Relaxed structures from a DFT study of Ru on B's site in Al7BN8 (Cm)

They can include metastable forms and reference structures, such as a clean host or a free molecule. Learned potentials proposed many of the starting structures, and made any amorphous part.

A periodic cell (Al42B5N48Ru, atomic moments summing to 2.6 μB), relaxed in r2SCAN:
96
Lattice="9.7657 0 0.0055 4.8829 -9.1373 0.0027 -0.0177 0 -10.5579" pbc="T T T"
Al 5.002 -6.08 -10.543
N 12.9 -6.095 -10.537
Al 9.882 -3.063 -10.54
N 8.015 -3.046 -10.538
N 3.122 0 -10.518
Al 5.006 0 -10.546
Al 7.363 -7.58 -9.712
N 10.409 -7.59 -9.678
Al 12.27 -7.592 -9.67
Al 2.475 -1.562 -9.736
N 5.522 -1.55 -9.682
Al 7.384 -1.547 -9.676
N 5.482 -7.632 -9.642
Al 2.484 -4.62 -9.642
N 10.366 -4.601 -9.622
N 5.484 -4.539 -9.625
Al 7.367 -4.523 -9.638
N 10.362 -1.51 -9.64
N 8.041 -7.323 -8.007
N 3.146 -1.816 -8.025
Al 4.906 -7.59 -7.872
Al 9.89 -7.526 -7.915
Al 4.934 -4.593 -7.854
Al 5.014 -1.613 -7.919
Al 9.779 -1.557 -7.87
N 12.746 -7.514 -7.801
N 3.027 -4.782 -7.792
Al 9.816 -4.552 -7.85
N 7.908 -4.357 -7.787
N 7.855 -1.627 -7.805
Ru 2.729 -0.034 -7.093
N 5.531 -6.098 -6.993
N 10.605 -6.067 -6.995
B 12.219 -6.095 -6.994
Al 7.368 -5.974 -6.976
Al 2.482 -3.172 -6.98
N 5.716 -3.072 -6.999
B 7.334 -3.046 -6.997
N 10.413 -3.045 -6.99
N 0.649 -0.008 -7.026
N 5.351 -0.001 -6.999
Al 7.313 -0.001 -6.975
N 12.757 -6.096 -5.391
N 7.873 -3.039 -5.395
Al 4.88 -6.093 -5.274
N 3.126 -3.044 -5.254
Al 5.009 -3.048 -5.251
Al 9.762 -3.044 -5.27
N 7.972 0.001 -5.253
N 8.009 -6.087 -5.247
Al 9.892 -6.09 -5.25
Al 0.099 -0.002 -5.234
Al 4.905 0.001 -5.158
N 7.952 -9.124 -4.957
Al 2.5 -4.551 -4.366
N 5.503 -4.596 -4.361
Al 7.383 -4.584 -4.362
N 10.386 -4.54 -4.358
Al 7.393 -1.504 -4.35
N 5.479 -7.585 -4.343
N 10.415 -7.608 -4.334
Al 12.278 -7.631 -4.347
Al 7.362 -7.535 -4.268
Al 2.483 -1.59 -4.277
N 10.366 -1.552 -4.34
N 5.529 -1.528 -4.337
Al 4.955 -7.623 -2.563
Al 9.845 -7.588 -2.566
Al 4.962 -4.563 -2.585
Al 9.843 -4.574 -2.582
Al 4.961 -1.548 -2.567
Al 9.842 -1.514 -2.561
N 12.811 -7.747 -2.505
N 7.928 -7.441 -2.459
N 7.93 -4.675 -2.533
N 3.049 -4.463 -2.538
N 3.044 -1.693 -2.466
N 7.931 -1.393 -2.51
Al 7.404 -9.135 -1.704
N 10.59 -9.136 -1.742
N 5.71 -6.084 -1.736
B 7.356 -6.069 -1.707
N 10.439 -6.077 -1.714
Al 12.275 -6.092 -1.701
B 2.473 -3.073 -1.714
N 5.556 -3.059 -1.717
N 10.592 -3.053 -1.733
Al 7.392 -3.046 -1.704
N 0.681 0.001 -1.717
B 7.351 -0.001 -1.724
N 7.869 -6.045 -0.159
N 2.986 -3.099 -0.168
N 7.89 -0.002 -0.134
Al 9.768 -6.086 -0.006
Al 4.885 -3.057 -0.01
Al 0.016 -0.001 -0.004

A periodic cell (Al42B5N48Ru, charge +2, atomic moments summing to 0.9 μB), relaxed in r2SCAN:
96
Lattice="9.7657 0 0.0055 4.8829 -9.1373 0.0027 -0.0177 0 -10.5579" pbc="T T T"
Al 4.995 -6.077 -10.547
N 12.897 -6.092 -10.541
Al 9.88 -3.059 -10.543
N 8.016 -3.045 -10.543
N 3.12 -0.001 -10.522
Al 5.006 0.001 -10.548
Al 7.338 -7.596 -9.758
Al 2.458 -1.543 -9.752
N 10.39 -7.584 -9.67
Al 12.262 -7.589 -9.685
Al 2.483 -4.62 -9.656
Al 7.366 -4.518 -9.654
N 5.507 -1.551 -9.673
Al 7.377 -1.55 -9.686
N 5.476 -7.634 -9.635
N 10.37 -4.596 -9.629
N 5.488 -4.541 -9.632
N 10.36 -1.502 -9.631
Al 4.882 -7.562 -7.88
N 8.015 -7.52 -7.945
Al 9.952 -7.544 -7.9
Al 4.945 -4.59 -7.866
Al 9.829 -4.545 -7.862
N 3.135 -1.617 -7.941
Al 5.064 -1.59 -7.903
Al 9.767 -1.572 -7.877
N 12.742 -7.501 -7.805
N 3.035 -4.741 -7.805
N 7.92 -4.398 -7.802
N 7.856 -1.637 -7.807
N 5.564 -9.136 -7.009
Ru 7.565 -9.126 -6.98
N 10.287 -9.135 -6.988
N 5.537 -6.1 -6.998
N 10.598 -6.058 -6.996
B 12.216 -6.079 -6.986
Al 7.362 -5.977 -6.971
Al 2.479 -3.155 -6.974
N 5.715 -3.076 -7.001
B 7.333 -3.055 -6.989
N 10.419 -3.035 -6.994
Al 7.339 0 -6.982
N 12.751 -6.094 -5.402
N 7.867 -3.045 -5.405
Al 4.877 -6.091 -5.275
N 8.011 -6.098 -5.26
Al 5.012 -3.058 -5.25
N 3.129 -3.042 -5.262
Al 9.759 -3.046 -5.272
N 7.961 0 -5.253
Al 4.942 -9.136 -5.2
Al 9.895 -6.08 -5.247
Al 4.985 0 -5.181
N 3.036 -0.006 -5.133
Al 2.499 -4.553 -4.364
N 5.501 -4.602 -4.362
Al 7.381 -4.585 -4.36
N 10.384 -4.535 -4.36
N 5.488 -7.591 -4.346
N 10.393 -7.611 -4.337
Al 12.268 -7.626 -4.345
Al 7.349 -7.496 -4.256
Al 2.464 -1.645 -4.26
N 5.511 -1.525 -4.34
Al 7.387 -1.513 -4.347
N 10.368 -1.544 -4.345
Al 4.947 -7.624 -2.557
Al 9.852 -7.592 -2.556
Al 4.961 -4.561 -2.583
Al 9.843 -4.575 -2.581
Al 4.969 -1.545 -2.559
Al 9.831 -1.513 -2.554
N 12.806 -7.743 -2.515
N 7.934 -7.473 -2.477
N 7.926 -4.693 -2.53
N 3.044 -4.446 -2.532
N 3.05 -1.669 -2.481
N 7.924 -1.396 -2.516
N 10.591 -9.136 -1.742
N 5.714 -6.088 -1.738
B 7.346 -6.066 -1.714
N 10.437 -6.078 -1.717
Al 12.273 -6.088 -1.705
B 2.463 -3.074 -1.717
N 5.554 -3.058 -1.718
Al 7.39 -3.051 -1.706
N 10.597 -3.047 -1.735
N 0.673 0.001 -1.714
Al 2.51 -0.003 -1.703
B 7.343 -0.002 -1.726
N 7.873 -6.056 -0.144
N 2.99 -3.082 -0.145
N 7.877 -0.001 -0.135
Al 9.774 -6.078 -0.011
Al 4.891 -3.058 -0.013
Al -0.001 0 -0.006

A periodic cell (Al42B5N48Ru, charge -5), relaxed in r2SCAN:
96
Lattice="9.7657 0 0.0055 4.8829 -9.1373 0.0027 -0.0177 0 -10.5579" pbc="T T T"
Al 4.997 -6.088 -10.544
N 7.987 -3.078 -10.5
Al 4.821 -3.045 -10.544
Al 9.868 -3.048 -10.516
Al 4.977 -0.019 -10.542
N 10.421 -7.611 -9.699
Al 12.276 -7.601 -9.715
Al 2.475 -4.591 -9.682
N 5.523 -1.555 -9.662
Al 7.376 -7.702 -9.614
N 5.467 -7.631 -9.643
Al 7.363 -4.589 -9.601
N 10.342 -4.611 -9.632
N 5.471 -4.545 -9.613
Al 7.376 -1.573 -9.621
N 10.341 -1.504 -9.621
Al 2.497 -1.413 -9.558
N 8.094 -7.013 -8.113
N 3.204 -2.067 -8.015
Al 4.922 -7.607 -7.85
Al 9.817 -7.548 -7.935
N 12.751 -7.541 -7.868
N 2.998 -4.833 -7.85
Al 9.778 -4.592 -7.851
Al 4.941 -1.597 -7.893
Al 4.894 -4.574 -7.84
N 7.867 -1.629 -7.768
Al 9.813 -1.535 -7.832
N 7.881 -4.307 -7.748
Ru 7.783 -9.102 -7.299
B 12.217 -6.132 -7.073
N 10.286 -9.134 -7.001
Al 12.213 -9.114 -6.954
N 5.5 -6.076 -6.958
N 10.588 -6.094 -7.031
N 5.725 -3.055 -6.981
N 10.397 -3.083 -6.979
B 7.33 -3.019 -6.983
N 0.626 -0.001 -7.035
Al 7.338 -5.951 -6.937
Al 2.472 -3.25 -6.937
N 12.718 -6.128 -5.592
N 7.887 -3.027 -5.358
Al 9.919 -6.106 -5.264
Al 9.775 -3.069 -5.25
Al 0.127 -0.004 -5.27
Al 9.737 -9.135 -5.183
N 12.859 -9.101 -5.21
Al 4.803 -6.098 -5.211
N 8.023 -6.06 -5.224
N 3.119 -3.145 -5.198
Al 4.995 -3.051 -5.247
N 3.103 -0.028 -4.771
N 5.497 -7.605 -4.358
N 5.522 -4.578 -4.355
Al 7.373 -7.557 -4.303
N 10.431 -7.615 -4.341
Al 12.332 -7.509 -4.268
Al 2.567 -4.725 -4.253
Al 7.387 -4.573 -4.331
N 10.406 -4.566 -4.343
Al 2.484 -1.633 -4.281
N 10.355 -1.566 -4.336
N 5.526 -1.534 -4.336
Al 7.388 -1.482 -4.335
Al 4.851 -7.558 -2.603
Al 9.852 -7.611 -2.578
Al 4.846 -4.635 -2.599
Al 9.869 -4.571 -2.565
Al 4.913 -1.574 -2.57
Al 9.816 -1.503 -2.556
N 7.927 -7.397 -2.48
N 7.947 -4.671 -2.517
N 3.007 -1.678 -2.454
N 7.909 -1.472 -2.489
N 12.745 -7.962 -2.402
N 2.969 -4.261 -2.398
Al 12.343 -6.102 -1.881
Al 7.379 -9.103 -1.783
N 5.529 -9.1 -1.742
N 5.728 -6.087 -1.717
B 7.367 -6.093 -1.692
N 10.457 -6.094 -1.723
N 5.516 -3.1 -1.711
Al 7.36 -3.093 -1.676
B 2.471 -2.992 -1.653
N 10.534 -3.017 -1.702
N 5.678 -0.055 -1.732
B 7.332 -0.087 -1.692
N 7.862 -6.078 -0.171
N 8.029 -9.132 -0.082
N 2.946 -3.01 -0.11
N 7.888 -0.064 -0.094
Al 9.757 -6.116 -0.015
N 12.907 -6.089 -0.045
Al 0.016 -0.003 -0.006

A periodic cell (Al42B5N48Ru, charge -5, atomic moments summing to 1.8 μB), relaxed in r2SCAN:
96
Lattice="9.7657 0 0.0055 4.8829 -9.1373 0.0027 -0.0177 0 -10.5579" pbc="T T T"
N 7.982 -3.086 -10.511
Al 9.86 -3.057 -10.523
Al 4.82 -3.035 -10.534
Al 4.986 -0.02 -10.544
N 5.44 -7.619 -9.664
N 10.429 -7.62 -9.696
Al 12.28 -7.593 -9.717
Al 2.471 -4.589 -9.689
N 5.523 -1.548 -9.656
Al 7.345 -7.704 -9.607
Al 7.362 -4.589 -9.615
N 10.341 -4.613 -9.635
N 5.472 -4.545 -9.62
Al 7.373 -1.581 -9.623
N 10.321 -1.515 -9.631
Al 2.468 -1.404 -9.55
N 8.142 -7.075 -8.106
N 3.228 -1.967 -7.989
Al 4.91 -7.603 -7.866
Al 9.875 -7.591 -7.906
N 12.754 -7.499 -7.88
N 3.011 -4.795 -7.857
Al 9.795 -4.594 -7.853
Al 4.983 -1.548 -7.864
Al 4.911 -4.576 -7.845
N 7.893 -4.332 -7.762
N 7.86 -1.671 -7.78
Al 9.782 -1.554 -7.844
Ru 7.531 -9.052 -7.34
B 12.224 -6.119 -7.08
N 10.435 -9.135 -6.966
N 5.519 -6.083 -6.97
N 10.598 -6.086 -7.026
Al 7.359 -5.965 -6.962
Al 2.491 -3.215 -6.957
N 5.723 -3.065 -6.981
N 10.411 -3.078 -6.986
B 7.331 -3.028 -6.998
N 0.362 -0.011 -6.999
Al 12.328 -9.113 -6.941
N 12.731 -6.12 -5.596
N 7.892 -3.036 -5.362
Al 9.924 -6.104 -5.263
Al 9.785 -3.062 -5.255
Al 9.794 -9.136 -5.199
N 12.839 -9.099 -5.151
Al 4.818 -6.11 -5.222
N 8.024 -6.082 -5.238
N 3.118 -3.132 -5.206
Al 4.996 -3.059 -5.246
Al 0.072 -0.007 -5.224
N 3.122 -0.031 -4.881
N 5.511 -7.612 -4.35
N 5.523 -4.588 -4.358
Al 7.388 -7.58 -4.301
N 10.429 -7.606 -4.328
Al 12.329 -7.499 -4.253
Al 2.57 -4.719 -4.262
Al 7.391 -4.588 -4.343
N 10.407 -4.563 -4.345
Al 2.499 -1.614 -4.283
N 10.368 -1.565 -4.327
N 5.522 -1.549 -4.325
Al 7.379 -1.493 -4.325
Al 4.855 -7.56 -2.597
Al 9.858 -7.61 -2.57
Al 4.848 -4.634 -2.602
Al 9.869 -4.576 -2.567
Al 4.918 -1.576 -2.563
Al 9.818 -1.509 -2.552
N 7.932 -7.421 -2.478
N 7.946 -4.683 -2.523
N 3.011 -1.659 -2.457
N 7.912 -1.48 -2.483
N 12.75 -7.961 -2.387
N 2.973 -4.25 -2.403
Al 12.34 -6.097 -1.887
Al 7.375 -9.106 -1.75
N 5.527 -9.105 -1.736
N 5.73 -6.087 -1.722
B 7.365 -6.101 -1.694
N 10.454 -6.094 -1.715
N 5.512 -3.102 -1.705
Al 7.356 -3.101 -1.681
B 2.469 -2.985 -1.654
N 10.537 -3.021 -1.705
N 5.68 -0.057 -1.734
B 7.334 -0.087 -1.686
N 7.858 -6.088 -0.169
N 8.037 -9.131 -0.057
N 12.9 -6.076 -0.055
N 2.943 -3.002 -0.102
N 7.883 -0.066 -0.091
Al 5.003 -6.078 0.002
Al 9.755 -6.127 -0.002
Al 0.003 -0.005 -0.005

A periodic cell (Al42B5N48Ru, charge -4, atomic moments summing to 0.9 μB), relaxed in r2SCAN:
96
Lattice="9.7657 0 0.0055 4.8829 -9.1373 0.0027 -0.0177 0 -10.5579" pbc="T T T"
Al 4.891 -9.135 -10.553
Al 5.003 -6.071 -10.514
Al 9.7 -6.121 -10.51
N 12.888 -6.061 -10.508
N 8.009 -3.072 -10.517
Al 9.889 -3.065 -10.522
Al 4.81 -3.004 -10.506
Al 5.009 0 -10.533
N 10.431 -7.603 -9.668
N 5.572 -1.526 -9.68
N 10.339 -1.513 -9.657
Al 7.38 -7.78 -9.569
N 5.461 -7.625 -9.646
Al 12.274 -7.575 -9.635
Al 7.354 -4.568 -9.604
N 10.349 -4.611 -9.609
Al 2.48 -4.55 -9.601
N 5.46 -4.519 -9.608
Al 7.409 -1.555 -9.638
Al 2.5 -1.378 -9.589
N 3.3 -2.213 -8.184
N 8.118 -7.063 -8.076
Al 4.92 -7.578 -7.852
Al 9.827 -7.636 -7.883
Al 4.956 -1.512 -7.898
N 12.764 -7.483 -7.795
Al 9.787 -4.604 -7.832
Al 4.882 -4.512 -7.832
N 7.886 -4.308 -7.756
N 7.9 -1.656 -7.795
Al 9.841 -1.532 -7.849
N 2.989 -4.843 -7.745
Ru 2.777 -0.111 -7.406
N 5.289 -9.116 -7.003
N 10.6 -6.112 -6.982
B 12.198 -6.135 -7.025
N 5.51 -6.044 -6.983
Al 7.349 -5.942 -6.964
Al 2.472 -3.172 -6.97
N 10.399 -3.08 -6.979
N 5.737 -3.024 -6.982
B 7.329 -3.004 -7.029
N 10.466 -9.135 -6.934
Al 7.454 -0.003 -6.949
Al 4.873 -6.087 -5.265
Al 9.89 -6.102 -5.254
N 12.76 -6.118 -5.343
Al 5.014 -3.032 -5.257
N 7.884 -3.024 -5.345
Al 9.761 -3.044 -5.264
Al 4.986 -9.131 -5.236
N 12.864 -9.136 -5.164
N 8.006 -6.053 -5.233
N 3.134 -3.086 -5.239
Al 4.879 -0.002 -5.21
N 7.995 -9.125 -4.824
Al 2.499 -4.573 -4.352
N 5.484 -7.571 -4.333
N 10.405 -7.602 -4.313
Al 12.257 -7.637 -4.319
Al 7.372 -7.538 -4.305
N 5.502 -4.583 -4.342
Al 7.381 -4.564 -4.342
N 10.384 -4.551 -4.343
Al 2.492 -1.586 -4.335
N 10.368 -1.555 -4.337
N 5.526 -1.532 -4.316
Al 7.379 -1.501 -4.323
Al 4.953 -7.609 -2.56
Al 9.815 -7.592 -2.56
Al 4.947 -4.553 -2.565
Al 9.829 -4.58 -2.567
Al 4.93 -1.543 -2.564
Al 9.84 -1.523 -2.563
N 12.809 -7.737 -2.476
N 7.901 -7.39 -2.481
N 7.925 -4.642 -2.522
N 3.044 -4.498 -2.535
N 3.015 -1.742 -2.502
N 7.929 -1.396 -2.479
Al 2.513 -0.002 -1.808
N 5.551 -9.134 -1.734
N 10.601 -9.134 -1.743
B 12.233 -9.135 -1.699
N 5.684 -6.074 -1.721
B 7.347 -6.099 -1.671
N 10.414 -6.084 -1.682
Al 12.258 -6.089 -1.666
N 10.566 -3.059 -1.731
B 2.465 -3.039 -1.695
N 5.53 -3.047 -1.682
Al 7.373 -3.042 -1.669
N 7.828 -6.08 -0.162
N 2.943 -3.062 -0.198
N 12.786 -9.132 -0.12
N 3.19 0.001 -0.149

A periodic cell (Al42B5N48Ru, charge -2, atomic moments summing to 2.6 μB), relaxed in r2SCAN:
96
Lattice="9.7657 0 0.0055 4.8829 -9.1373 0.0027 -0.0177 0 -10.5579" pbc="T T T"
Al 5.005 -6.09 -10.532
Al 9.743 -6.113 -10.537
N 12.901 -6.097 -10.524
Al 4.859 -3.053 -10.538
N 8.02 -3.072 -10.528
Al 9.89 -3.076 -10.525
Al 0.011 -0.013 -10.538
N 3.126 -0.01 -10.528
Al 5.009 -0.015 -10.533
Al 7.377 -7.602 -9.674
N 10.427 -7.611 -9.678
Al 12.274 -7.599 -9.653
Al 2.498 -1.56 -9.679
N 5.542 -1.553 -9.681
Al 7.389 -1.57 -9.658
N 5.485 -7.634 -9.635
Al 2.489 -4.617 -9.62
N 5.482 -4.551 -9.616
N 10.366 -4.618 -9.612
Al 7.369 -4.549 -9.616
N 10.371 -1.528 -9.631
N 8.118 -7.252 -8.064
N 3.236 -1.915 -8.067
Al 4.884 -7.592 -7.859
Al 9.896 -7.59 -7.884
Al 5.016 -1.577 -7.887
Al 9.768 -1.569 -7.854
N 12.735 -7.478 -7.804
N 3.025 -4.8 -7.775
Al 4.931 -4.58 -7.837
Al 9.815 -4.583 -7.833
N 7.909 -4.367 -7.772
N 7.854 -1.692 -7.811
Ru 2.51 -0.015 -7.067
N 5.536 -6.097 -6.988
N 10.61 -6.085 -6.985
B 12.213 -6.116 -7.01
Al 7.383 -6.017 -6.991
Al 2.503 -3.15 -6.99
N 5.727 -3.081 -6.983
B 7.329 -3.051 -7.014
N 10.422 -3.065 -6.987
N 0.292 -0.01 -7.01
N 5.525 -0.014 -6.985
Al 7.432 -0.019 -6.954
N 12.771 -6.116 -5.365
N 7.886 -3.053 -5.369
Al 4.889 -6.116 -5.269
Al 9.772 -3.049 -5.268
N 8.011 -6.094 -5.244
Al 9.894 -6.106 -5.249
N 3.13 -3.068 -5.244
Al 5.011 -3.057 -5.248
Al 0.064 -0.013 -5.222
Al 4.915 -0.013 -5.208
N 7.947 -0.016 -5.174
N 3.127 -0.012 -4.873
Al 2.502 -4.569 -4.369
N 5.505 -4.61 -4.352
Al 7.385 -4.596 -4.36
N 5.49 -7.601 -4.327
Al 7.382 -7.568 -4.282
N 10.41 -7.613 -4.321
Al 12.263 -7.642 -4.328
N 10.387 -4.554 -4.348
Al 2.497 -1.594 -4.286
N 10.371 -1.563 -4.324
N 5.526 -1.55 -4.322
Al 7.378 -1.526 -4.331
Al 4.961 -7.633 -2.553
Al 9.835 -7.604 -2.565
Al 4.958 -4.574 -2.579
Al 9.842 -4.591 -2.574
Al 4.951 -1.563 -2.566
N 12.813 -7.756 -2.482
N 7.921 -7.444 -2.45
N 7.931 -4.68 -2.529
N 3.047 -4.485 -2.537
N 3.036 -1.724 -2.454
Al 9.846 -1.528 -2.549
N 7.933 -1.411 -2.486
N 5.705 -6.091 -1.728
B 7.36 -6.09 -1.698
N 10.434 -6.094 -1.699
Al 12.273 -6.103 -1.684
B 2.478 -3.079 -1.7
N 5.548 -3.072 -1.699
Al 7.387 -3.062 -1.687
N 10.588 -3.071 -1.724
N 0.68 -0.011 -1.705
Al 2.522 -0.015 -1.707
N 5.708 -0.013 -1.739
B 7.356 -0.015 -1.708
N 7.863 -6.058 -0.167
N 2.979 -3.106 -0.168
N 7.904 -0.016 -0.118

A periodic cell (Al105B14N120Ru, charge -1, atomic moments summing to 1.7 μB), relaxed in r2SCAN:
240
Lattice="9.7746 -9.1373 5.2844 -9.7746 -9.1373 -5.2844 4.8652 -9.1373 -10.5552" pbc="T T T"
Al -4.903 -18.275 -15.832
N -1.717 -20.16 -13.343
N -1.717 -16.389 -13.344
Al 0.04 -22.868 -13.124
Al -4.833 -16.724 -13.144
Al 0.04 -13.681 -13.124
N 0.843 -21.353 -12.274
Ru -2.099 -18.274 -12.343
N 0.47 -18.275 -12.279
N -4.245 -15.209 -12.272
N 0.843 -15.197 -12.274
Al -2.408 -15.107 -12.262
N 2.983 -21.328 -10.671
N 2.983 -15.221 -10.67
N -1.915 -12.169 -10.668
Al -4.904 -15.228 -10.559
Al -0.019 -12.177 -10.551
N 3.12 -24.362 -10.534
Al 0.111 -21.321 -10.53
Al 4.873 -21.325 -10.549
N 3.084 -18.275 -10.546
N -1.769 -15.221 -10.525
Al 0.111 -15.228 -10.53
Al 4.873 -15.225 -10.549
N 3.12 -12.187 -10.534
Al -0.022 -18.274 -10.447
N -1.834 -18.275 -10.166
N 5.482 -25.904 -9.646
Al 2.48 -22.875 -9.641
N 5.491 -22.82 -9.632
N 0.633 -19.802 -9.616
Al 2.493 -19.779 -9.637
N 5.471 -19.817 -9.634
Al 2.493 -16.771 -9.637
N -4.302 -16.711 -9.618
N 0.633 -16.747 -9.616
N 5.47 -16.733 -9.633
N -4.279 -13.728 -9.64
Al -2.397 -13.722 -9.634
N 0.601 -13.676 -9.633
Al 2.48 -13.674 -9.641
N 5.492 -13.729 -9.632
N 0.605 -10.682 -9.635
Al 2.484 -10.696 -9.642
N 5.482 -10.645 -9.646
Al -2.421 -16.67 -9.544
Al 4.939 -22.843 -7.856
Al -4.817 -13.697 -7.862
Al 0.065 -13.713 -7.853
Al 4.939 -13.706 -7.856
Al -4.816 -10.67 -7.865
Al 4.942 -10.688 -7.859
Al 0.076 -10.646 -7.855
N 3.026 -22.961 -7.802
N 7.9 -22.606 -7.775
N 7.91 -19.896 -7.798
Al 0.057 -19.824 -7.847
Al 4.941 -19.781 -7.85
Al 9.825 -19.802 -7.847
N 3.028 -19.669 -7.795
N 3.028 -16.881 -7.795
Al 4.942 -16.769 -7.85
Al 0.056 -16.726 -7.847
N 7.909 -16.654 -7.798
Al 9.825 -16.749 -7.847
N 7.9 -13.943 -7.775
N -1.848 -13.818 -7.792
N 3.026 -13.589 -7.801
N -6.733 -10.783 -7.82
N 3.018 -10.809 -7.801
N -1.843 -10.532 -7.799
N 3.018 -7.466 -7.801
N -1.863 -16.566 -7.717
N 0.652 -21.329 -6.98
Al 2.492 -21.32 -6.979
N 5.688 -21.306 -7.014
B 7.338 -21.298 -7.015
N 10.42 -21.31 -6.983
N 0.801 -18.275 -7.015
B 2.441 -18.275 -7
N 5.532 -18.275 -6.985
Al 7.372 -18.275 -6.97
N 10.585 -18.275 -7.004
B 7.338 -15.252 -7.015
N -4.077 -15.223 -7.001
B -2.43 -15.235 -6.966
N 0.652 -15.221 -6.98
Al 2.492 -15.23 -6.979
N 5.688 -15.244 -7.014
N 10.42 -15.24 -6.984
Al 7.367 -12.305 -6.977
B -7.311 -12.211 -7.013
N -4.225 -12.183 -7.006
Al -2.385 -12.179 -6.98
N 0.813 -12.182 -7.011
B 2.443 -12.174 -7.002
N 5.529 -12.204 -6.987
N -4.059 -9.137 -7.025
B -2.422 -9.137 -7.006
N 0.678 -9.138 -6.996
Al 2.529 -9.137 -6.978
N 5.511 -9.137 -7.013
N -6.792 -12.216 -5.491
N 2.969 -18.275 -5.404
N 12.743 -18.275 -5.386
N -1.916 -15.214 -5.364
N 7.86 -15.243 -5.384
N 2.969 -12.18 -5.399
N -1.872 -9.137 -5.418
N 2.969 -6.095 -5.399
N 3.132 -21.321 -5.256
Al 5.011 -21.317 -5.256
Al 0.119 -18.275 -5.252
Al 4.87 -18.275 -5.272
Al -0.015 -15.223 -5.267
N 3.133 -15.228 -5.256
Al 5.011 -15.232 -5.256
Al 9.756 -15.235 -5.266
Al -4.893 -12.176 -5.292
N -1.742 -12.187 -5.255
Al 0.131 -12.186 -5.254
Al 4.87 -12.184 -5.274
N -6.628 -9.137 -5.265
Al -4.744 -9.138 -5.264
Al 0.018 -9.137 -5.283
Al 0.131 -6.089 -5.255
N 8.015 -18.275 -5.247
Al 9.891 -18.275 -5.249
N 8.006 -12.192 -5.241
N 3.112 -9.137 -5.232
Al 5.002 -9.137 -5.234
N 0.608 -19.825 -4.358
Al 2.49 -19.83 -4.369
N 5.496 -19.77 -4.356
Al 7.377 -19.762 -4.356
Al -2.395 -16.781 -4.356
N 5.496 -16.78 -4.357
Al 7.377 -16.787 -4.356
N 0.608 -16.725 -4.358
Al 2.491 -16.719 -4.369
N 10.379 -16.73 -4.351
Al 12.259 -16.716 -4.358
Al -2.403 -13.661 -4.354
N 0.615 -13.73 -4.355
Al 2.493 -13.734 -4.374
N 5.495 -13.684 -4.356
Al -7.278 -10.688 -4.447
N -4.214 -10.683 -4.404
Al -2.358 -10.682 -4.389
Al 2.487 -10.629 -4.355
Al -7.278 -7.587 -4.448
N -4.215 -7.592 -4.405
Al -2.359 -7.593 -4.389
Al 2.487 -7.645 -4.355
N 0.615 -4.546 -4.355
Al 2.493 -4.541 -4.374
N -4.292 -13.672 -4.349
Al 7.377 -13.691 -4.35
N 10.375 -13.736 -4.349
N 5.472 -10.701 -4.333
Al 7.354 -10.742 -4.259
N 0.602 -10.638 -4.347
N 0.602 -7.637 -4.347
Al 0.077 -16.763 -2.577
Al 9.851 -16.766 -2.571
Al 4.958 -16.741 -2.581
Al 0.073 -13.69 -2.582
Al 4.957 -13.714 -2.578
Al 9.839 -13.699 -2.569
Al -4.768 -10.75 -2.642
Al 0.053 -10.663 -2.571
Al 4.942 -10.652 -2.56
Al 0.053 -7.612 -2.57
Al 4.942 -7.622 -2.56
Al -4.768 -7.525 -2.642
Al 0.073 -4.585 -2.582
N -1.841 -16.878 -2.515
N 7.931 -16.88 -2.514
N 3.042 -16.628 -2.536
N 3.038 -13.81 -2.541
N -1.84 -13.581 -2.517
N 7.926 -13.594 -2.508
N -1.874 -10.767 -2.518
N 3.028 -10.53 -2.509
N 3.029 -7.744 -2.509
N -1.874 -7.508 -2.518
N -1.84 -4.695 -2.517
N 3.038 -4.464 -2.54
N 7.911 -10.846 -2.433
N 0.665 -18.275 -1.713
Al 2.508 -18.275 -1.714
Al -2.381 -15.231 -1.702
N 0.818 -15.22 -1.747
B 2.464 -15.2 -1.729
N 5.549 -15.228 -1.722
Al 7.389 -15.233 -1.696
N 10.587 -15.23 -1.726
B 12.218 -15.238 -1.718
B -2.428 -12.209 -1.701
N 0.653 -12.177 -1.715
Al 2.495 -12.178 -1.702
N 5.697 -12.188 -1.717
B 7.344 -12.177 -1.681
Al -2.466 -9.137 -1.704
N 0.814 -9.137 -1.73
B 2.449 -9.137 -1.712
N 5.541 -9.137 -1.707
Al 7.383 -9.137 -1.691
B -2.428 -6.066 -1.701
N 0.652 -6.098 -1.715
Al 2.495 -6.096 -1.702
N 0.817 -3.055 -1.746
Al -2.381 -3.044 -1.702
N 2.982 -15.195 -0.207
N 7.859 -12.198 -0.08
N 2.979 -9.137 -0.118
Al 0.13 -15.222 0.015
Al 4.882 -15.237 -0.008
N 8.032 -15.224 0.029
N 3.129 -12.177 0.027
Al 5.006 -12.186 0.033
Al 9.759 -12.19 0.018
Al 0.107 -9.138 0.016
Al 4.88 -9.138 0.01
N 8.016 -9.137 0.041
N 3.128 -6.098 0.027
Al 5.006 -6.089 0.034
Al 0.13 -3.052 0.015
Al 7.372 -13.751 0.931
Al 2.507 -13.677 0.917
N 5.482 -13.741 0.935
Al 2.491 -10.685 0.917
N 5.498 -10.636 0.93
Al 7.38 -10.631 0.928
Al 2.491 -7.59 0.917
N 5.497 -7.639 0.93
Al 2.507 -4.598 0.918
Al 9.852 -10.65 2.708
N 7.933 -10.534 2.769
B 7.351 -9.137 3.572
